Relaxed structures: P63/mmc Cd(0001) on P63/mcm Nb5N6(0001)

3 cells of Cd(0001) on 1 of Nb5N6(0001), with [01-10] along [11-20]; the film is strained by +0.7% and +0.7% in the plane and −1.9% along its normal. The learned potential PET-MAD placed the film on the substrate, for up to three pairs of terminations. DFT then relaxed up to 6 Å on each side of the interface, with the rest of the substrate held and the rest of the film rigid, and the same atoms of each slab alone.

The strained slab of P63/mmc Cd(0001) alone (Cd15), relaxed in r2SCAN+rVV10:
15
Lattice="5.1997 0 0 -2.5999 4.5031 0 0 0 24" pbc="T T F"
Cd 3.65 1.46 6.554
Cd 1.05 2.961 6.554
Cd -1.549 4.462 6.554
Cd 1.92 1.459 9.329
Cd -0.68 2.96 9.329
Cd 1.92 4.461 9.329
Cd 3.652 1.456 11.996
Cd 1.052 2.957 11.996
Cd -1.548 4.458 11.996
Cd 1.921 1.458 14.671
Cd -0.679 2.959 14.671
Cd 1.921 4.46 14.671
Cd 3.651 1.461 17.446
Cd 1.051 2.962 17.446
Cd -1.549 4.464 17.446
